Relaxed structures: ScRh3B2

In ScRh3B2, a fraction x of the Rh atoms was replaced by Ni. Every composition used one cell of 12 atoms with 6 of these sites, and the atoms and the lattice relaxed.

ScRh3B2 (P6/mmm), relaxed in PBEsol (our DFT code):
{"group": "P6/mmm", "cell": {"a": 5.296, "c": 3.057}, "sites": [["B", "2c", "1/3", "2/3", 0], ["Rh", "3g", 0, 0.5, 0.5], ["Sc", "1a", 0, 0, 0]]}

ScRh3B2 (P6/mmm), relaxed in optB88-vdW (VASP):
{"group": "P6/mmm", "cell": {"a": 5.342, "c": 3.097}, "sites": [["B", "2c", "1/3", "2/3", 0], ["Rh", "3g", 0, 0.5, 0.5], ["Sc", "1a", 0, 0, 0]]}

ScRh3B2 (P6/mmm), relaxed in r2SCAN-L (VASP):
{"group": "P6/mmm", "cell": {"a": 5.351, "c": 3.083}, "sites": [["B", "2c", "1/3", "2/3", 0], ["Rh", "3g", 0, 0.5, 0.5], ["Sc", "1a", 0, 0, 0]]}

ScRh3B2 (P6/mmm), relaxed in HISS (our DFT code):
{"group": "P6/mmm", "cell": {"a": 5.422, "c": 2.895}, "sites": [["B", "2c", "1/3", "2/3", 0], ["Rh", "3g", 0, 0.5, 0.5], ["Sc", "1a", 0, 0, 0]]}

ScNiRh2B2 (Cccm), unstable to distortion according to a learned potential, relaxed in PBEsol (our DFT code):
{"group": "Cccm", "cell": {"a": 5.038, "b": 9.047, "c": 6.166}, "sites": [["B", "8h", 0, 0.33, 0.25], ["Ni", "4e", 0.25, 0.25, 0], ["Rh", "4d", 0, 0.5, 0], ["Rh", "4f", 0.25, 0.25, 0.5], ["Sc", "4a", 0, 0, 0.25]]}

ScNiRh2B2 (Cccm), unstable to distortion according to a learned potential, relaxed in optB88-vdW (VASP):
{"group": "Cccm", "cell": {"a": 5.087, "b": 9.153, "c": 6.222}, "sites": [["B", "8h", 0, 0.3302, 0.25], ["Ni", "4e", 0.25, 0.25, 0], ["Rh", "4d", 0, 0.5, 0], ["Rh", "4f", 0.25, 0.25, 0.5], ["Sc", "4a", 0, 0, 0.25]]}

ScNiRh2B2 (Cccm), unstable to distortion according to a learned potential, relaxed in r2SCAN-L (VASP):
{"group": "Cccm", "cell": {"a": 5.082, "b": 9.147, "c": 6.213}, "sites": [["B", "8h", 0, 0.33, 0.25], ["Ni", "4e", 0.25, 0.25, 0], ["Rh", "4d", 0, 0.5, 0], ["Rh", "4f", 0.25, 0.25, 0.5], ["Sc", "4a", 0, 0, 0.25]]}

ScNiRh2B2 (Cccm), unstable to distortion according to a learned potential, relaxed in HSE06 (our DFT code):
{"group": "Cccm", "cell": {"a": 5.057, "b": 9.093, "c": 6.136}, "sites": [["B", "8h", 0, 0.33, 0.25], ["Ni", "4e", 0.25, 0.25, 0], ["Rh", "4d", 0, 0.5, 0], ["Rh", "4f", 0.25, 0.25, 0.5], ["Sc", "4a", 0, 0, 0.25]]}

Sc2Ni3Rh3B4 (Cmmm), unstable to distortion according to a learned potential, relaxed in PBEsol (our DFT code):
{"group": "Cmmm", "cell": {"a": 5.111, "b": 8.647, "c": 6.181}, "sites": [["B", "8n", 0, 0.3303, 0.2545], ["Ni", "2b", 0, 0.5, 0], ["Ni", "4f", 0.25, 0.25, 0.5], ["Rh", "2c", 0, 0.5, 0.5], ["Rh", "4e", 0.25, 0.25, 0], ["Sc", "4k", 0, 0, 0.2494]]}

Sc2Ni3Rh3B4 (Cmmm), unstable to distortion according to a learned potential, relaxed in optB88-vdW (VASP):
{"group": "Cmmm", "cell": {"a": 5.171, "b": 8.732, "c": 6.236}, "sites": [["B", "8n", 0, 0.3301, 0.2455], ["Ni", "2c", 0, 0.5, 0.5], ["Ni", "4e", 0.25, 0.25, 0], ["Rh", "2b", 0, 0.5, 0], ["Rh", "4f", 0.25, 0.25, 0.5], ["Sc", "4k", 0, 0, 0.2507]]}

Sc2Ni3Rh3B4 (Cmmm), unstable to distortion according to a learned potential, relaxed in r2SCAN-L (VASP):
{"group": "Cmmm", "cell": {"a": 5.164, "b": 8.719, "c": 6.226}, "sites": [["B", "8n", 0, 0.3299, 0.2453], ["Ni", "2c", 0, 0.5, 0.5], ["Ni", "4e", 0.25, 0.25, 0], ["Rh", "2b", 0, 0.5, 0], ["Rh", "4f", 0.25, 0.25, 0.5], ["Sc", "4k", 0, 0, 0.2504]]}

Sc2Ni3Rh3B4 (Cmmm), unstable to distortion according to a learned potential, relaxed in HSE06 (our DFT code):
{"group": "Cmmm", "cell": {"a": 5.142, "b": 8.676, "c": 6.154}, "sites": [["B", "8n", 0, 0.3306, 0.2459], ["Ni", "2c", 0, 0.5, 0.5], ["Ni", "4e", 0.25, 0.25, 0], ["Rh", "2b", 0, 0.5, 0], ["Rh", "4f", 0.25, 0.25, 0.5], ["Sc", "4k", 0, 0, 0.2513]]}

Sc2Ni3Rh3B4 (Cmmm), unstable to distortion according to a learned potential, relaxed in HISS (our DFT code):
{"group": "Cmmm", "cell": {"a": 5.131, "b": 8.66, "c": 6.12}, "sites": [["B", "8n", 0, 0.3307, 0.2459], ["Ni", "2c", 0, 0.5, 0.5], ["Ni", "4e", 0.25, 0.25, 0], ["Rh", "2b", 0, 0.5, 0], ["Rh", "4f", 0.25, 0.25, 0.5], ["Sc", "4k", 0, 0, 0.2514]]}

Sc2Ni5RhB4 (Cmmm), unstable to distortion according to a learned potential, relaxed in PBEsol (our DFT code):
{"group": "Cmmm", "cell": {"a": 4.806, "b": 8.597, "c": 6.147}, "sites": [["B", "8n", 0, 0.3277, 0.2549], ["Ni", "2c", 0, 0.5, 0.5], ["Ni", "4e", 0.25, 0.25, 0], ["Ni", "4f", 0.25, 0.25, 0.5], ["Rh", "2b", 0, 0.5, 0], ["Sc", "4k", 0, 0, 0.2502]]}

Sc2Ni5RhB4 (Cmmm), unstable to distortion according to a learned potential, relaxed in optB88-vdW (VASP):
{"group": "Cmmm", "cell": {"a": 4.865, "b": 8.701, "c": 6.188}, "sites": [["B", "8n", 0, 0.328, 0.2551], ["Ni", "2c", 0, 0.5, 0.5], ["Ni", "4e", 0.25, 0.25, 0], ["Ni", "4f", 0.25, 0.25, 0.5], ["Rh", "2b", 0, 0.5, 0], ["Sc", "4k", 0, 0, 0.2502]]}

Sc2Ni5RhB4 (Cmmm), unstable to distortion according to a learned potential, relaxed in r2SCAN-L (VASP):
{"group": "Cmmm", "cell": {"a": 4.847, "b": 8.676, "c": 6.181}, "sites": [["B", "8n", 0, 0.3276, 0.2551], ["Ni", "2c", 0, 0.5, 0.5], ["Ni", "4e", 0.25, 0.25, 0], ["Ni", "4f", 0.25, 0.25, 0.5], ["Rh", "2b", 0, 0.5, 0], ["Sc", "4k", 0, 0, 0.2505]]}

Sc2Ni5RhB4 (Cmmm), unstable to distortion according to a learned potential, relaxed in HSE06 (our DFT code):
{"group": "Cmmm", "cell": {"a": 4.824, "b": 8.66, "c": 6.123}, "sites": [["B", "8n", 0, 0.3284, 0.2549], ["Ni", "2c", 0, 0.5, 0.5], ["Ni", "4e", 0.25, 0.25, 0], ["Ni", "4f", 0.25, 0.25, 0.5], ["Rh", "2b", 0, 0.5, 0], ["Sc", "4k", 0, 0, 0.25]]}

ScNi3B2 (P6/mmm), relaxed in r2SCAN (our DFT code):
{"group": "P6/mmm", "cell": {"a": 4.834, "c": 3.058}, "sites": [["B", "2c", "1/3", "2/3", 0], ["Ni", "3g", 0, 0.5, 0.5], ["Sc", "1a", 0, 0, 0]]}

ScNi3B2 (P6/mmm), relaxed in PBEsol (our DFT code):
{"group": "P6/mmm", "cell": {"a": 4.804, "c": 3.062}, "sites": [["B", "2c", "1/3", "2/3", 0], ["Ni", "3g", 0, 0.5, 0.5], ["Sc", "1a", 0, 0, 0]]}

ScNi3B2 (P6/mmm), relaxed in optB88-vdW (VASP):
{"group": "P6/mmm", "cell": {"a": 4.874, "c": 3.071}, "sites": [["B", "2c", "1/3", "2/3", 0], ["Ni", "3g", 0, 0.5, 0.5], ["Sc", "1a", 0, 0, 0]]}

ScNi3B2 (P6/mmm), relaxed in r2SCAN-L (VASP):
{"group": "P6/mmm", "cell": {"a": 4.853, "c": 3.066}, "sites": [["B", "2c", "1/3", "2/3", 0], ["Ni", "3g", 0, 0.5, 0.5], ["Sc", "1a", 0, 0, 0]]}

ScNi3B2 (P6/mmm), relaxed in HSE06 (our DFT code):
{"group": "P6/mmm", "cell": {"a": 4.85, "c": 3.031}, "sites": [["B", "2c", "1/3", "2/3", 0], ["Ni", "3g", 0, 0.5, 0.5], ["Sc", "1a", 0, 0, 0]]}

ScNi3B2 (P6/mmm), relaxed in HISS (our DFT code):
{"group": "P6/mmm", "cell": {"a": 4.843, "c": 3.007}, "sites": [["B", "2c", "1/3", "2/3", 0], ["Ni", "3g", 0, 0.5, 0.5], ["Sc", "1a", 0, 0, 0]]}
